Relaxed surfaces of GaCr5 (P-3m1)

Miller indices refer to the conventional cell with roughly a = 4.2 Å, c = 5.2 Å. A slab's termination, or an adsorbate's site, needn't be the most stable one. Unless it was free, the lattice is the bulk crystal's, which may come from another functional.

A (0001) slab (10 Cr and 2 Ga atoms, net moment 7 μB), relaxed in r2SCAN with the first 6 atoms held:
12
Lattice="4.2073 0 0 -2.1037 3.6437 0 0 0 23.7367" pbc="T T F"
Cr 0 2.429 5.871
Cr 2.104 1.215 6.804
Cr 0 0 7.474
Cr 0 2.429 8.498
Cr 2.104 1.215 9.246
Ga 0 0 10.161
Cr 0 2.429 11.11
Cr 2.104 1.215 11.903
Cr 0 0 12.741
Cr 0 2.429 13.827
Cr 2.104 1.215 14.391
Ga 0 0 15.239

A (0001) slab (10 Cr and 2 Ga atoms, net moment 7 μB), relaxed in r2SCAN with the first 6 atoms held:
12
Lattice="4.2073 0 0 -2.1037 3.6437 0 0 0 23.7367" pbc="T T F"
Ga 0 0 5.994
Cr 2.104 1.215 6.852
Cr 0 2.429 7.426
Cr 0 0 8.483
Cr 2.104 1.215 9.372
Cr 0 2.429 10.161
Ga 0 0 11.115
Cr 2.104 1.215 11.987
Cr 0 2.429 12.745
Cr 0 0 13.776
Cr 2.104 1.215 14.438
Cr 0 2.429 15.375

A (0001) slab with H added as an adsorbate (30 Cr, 6 Ga and 1 H atoms, net moment 16.8 μB), relaxed in r2SCAN with the first 18 atoms held:
37
Lattice="0 7.2873 0 -6.311 3.6437 0 0 0 23.7367" pbc="T T F"
Ga 0 0 5.994
Ga -2.104 3.644 5.994
Ga -4.207 7.287 5.994
Cr -2.104 1.215 6.852
Cr -4.207 4.858 6.852
Cr 0 4.858 6.852
Cr -4.207 2.429 7.426
Cr 0 2.429 7.426
Cr -2.104 6.073 7.426
Cr 0 0 8.483
Cr -2.104 3.644 8.483
Cr -4.207 7.287 8.483
Cr -2.104 1.215 9.372
Cr -4.207 4.858 9.372
Cr 0 4.858 9.372
Cr -4.207 2.429 10.161
Cr 0 2.429 10.161
Cr -2.104 6.073 10.161
Ga -6.303 3.641 11.108
Ga -2.104 3.651 11.087
Ga -4.208 7.284 11.176
Cr -2.099 1.219 11.976
Cr -4.21 4.855 12.012
Cr -6.31 8.509 12
Cr -0.005 2.432 12.704
Cr -2.111 6.088 12.711
Cr -4.187 9.697 12.725
Cr -2.108 3.659 13.726
Cr -0.003 0.002 13.778
Cr -4.233 7.258 13.989
Cr -2.006 1.328 14.391
Cr -0.158 4.941 14.435
Cr -4.189 4.662 14.458
Cr -6.125 6.186 15.3
Cr -2.311 6.281 15.303
Cr -4.192 9.398 15.304
H -0.84 7.744 15.428

A (0001) slab with OH added as an adsorbate (30 Cr, 6 Ga, 1 H and 1 O atoms, net moment 16.9 μB), relaxed in r2SCAN with the first 18 atoms held:
38
Lattice="0 7.2873 0 -6.311 3.6437 0 0 0 23.7367" pbc="T T F"
Ga 0 0 5.994
Ga -2.104 3.644 5.994
Ga -4.207 7.287 5.994
Cr -2.104 1.215 6.852
Cr -4.207 4.858 6.852
Cr 0 4.858 6.852
Cr -4.207 2.429 7.426
Cr 0 2.429 7.426
Cr -2.104 6.073 7.426
Cr 0 0 8.483
Cr -2.104 3.644 8.483
Cr -4.207 7.287 8.483
Cr -2.104 1.215 9.372
Cr -4.207 4.858 9.372
Cr 0 4.858 9.372
Cr -4.207 2.429 10.161
Cr 0 2.429 10.161
Cr -2.104 6.073 10.161
Ga -0.003 0.002 11.093
Ga -2.103 3.64 11.093
Ga -4.205 7.288 11.114
Cr -4.205 4.867 11.998
Cr -6.302 8.499 11.997
Cr -2.107 8.499 12.019
Cr -0.009 2.423 12.704
Cr -2.104 6.08 12.721
Cr -4.202 9.71 12.721
Cr -2.106 3.651 13.747
Cr -6.304 10.923 13.747
Cr -4.212 7.282 13.802
Cr -1.85 1.36 14.546
Cr -4.201 4.636 14.487
Cr -0.188 4.972 14.487
Cr -5.936 6.289 15.276
Cr -2.45 6.256 15.363
Cr -4.22 9.321 15.364
O -2.739 8.132 16.307
H -2.265 8.404 17.101

A (0001) slab (30 Cr and 6 Ga atoms, net moment 21.1 μB), relaxed in r2SCAN with the first 18 atoms held:
36
Lattice="0 7.2873 0 -6.311 3.6437 0 0 0 23.7367" pbc="T T F"
Ga 0 0 5.994
Ga -2.104 3.644 5.994
Ga -4.207 7.287 5.994
Cr -2.104 1.215 6.852
Cr -4.207 4.858 6.852
Cr 0 4.858 6.852
Cr -4.207 2.429 7.426
Cr 0 2.429 7.426
Cr -2.104 6.073 7.426
Cr 0 0 8.483
Cr -2.104 3.644 8.483
Cr -4.207 7.287 8.483
Cr -2.104 1.215 9.372
Cr -4.207 4.858 9.372
Cr 0 4.858 9.372
Cr -4.207 2.429 10.161
Cr 0 2.429 10.161
Cr -2.104 6.073 10.161
Ga 0 -0.001 11.113
Ga -2.104 3.643 11.119
Ga -4.207 7.287 11.114
Cr -4.208 4.858 11.99
Cr 0 4.858 11.989
Cr -2.104 8.5 11.991
Cr 0 2.428 12.746
Cr -2.104 6.072 12.746
Cr -4.207 9.715 12.746
Cr -2.104 3.642 13.778
Cr -4.207 7.286 13.779
Cr 0 7.286 13.779
Cr -4.207 4.857 14.442
Cr 0 4.857 14.442
Cr -2.104 8.5 14.443
Cr -6.308 6.07 15.379
Cr -2.104 6.073 15.378
Cr -4.21 9.714 15.379
